Relaxed surfaces of IrRh5Se8 (P2)

Miller indices refer to the conventional cell with roughly a = 10.9 Å, b = 11.4 Å, c = 6.6 Å, beta = 107.8°. A slab's termination, or an adsorbate's site, needn't be the most stable one. Unless it was free, the lattice is the bulk crystal's, which may come from another functional.

A (100) slab (3 Ir, 15 Rh and 24 Se atoms), relaxed in r2SCAN with the first 18 atoms held:
42
Lattice="6.564 0 0 0 11.439 0 0 0 22.6055" pbc="T T F"
Se 1.451 5.715 9.579
Se 5.409 -0.001 9.928
Se 2.077 1.798 10.031
Se 2.079 9.636 10.035
Rh 3.104 4.046 10.086
Rh 3.109 7.382 10.078
Se 5.353 3.341 10.194
Rh 5.629 5.718 10.229
Se 5.356 8.093 10.186
Rh 5.755 0 12.379
Se 6.023 2.378 12.418
Se 6.022 9.066 12.417
Rh 1.708 1.671 12.523
Ir 1.713 9.761 12.528
Se 2.734 3.918 12.571
Se 2.739 7.533 12.56
Se 5.97 5.722 12.676
Se 3.364 0 13.021
Se 1.049 3.319 6.985
Se 1.05 8.117 6.985
Rh 1.069 5.718 7.295
Se 1.079 0 7.41
Se 4.307 1.901 7.379
Se 4.307 9.536 7.377
Rh 3.208 4.279 7.484
Rh 3.21 7.154 7.482
Se 5.143 5.716 7.769
Rh 6.508 1.875 8.67
Rh 6.51 9.562 8.668
Ir 3.207 0.001 8.754
Rh 4.866 3.842 13.939
Rh 1.618 5.725 13.865
Rh 4.867 7.589 13.944
Se 6.21 11.421 14.846
Rh 1.588 1.41 15.128
Ir 1.582 9.993 15.139
Se 0.507 3.774 15.232
Se 3.743 5.717 15.198
Se 0.496 7.679 15.267
Rh 3.726 11.426 15.324
Se 3.751 2.384 15.612
Se 3.738 9.02 15.645
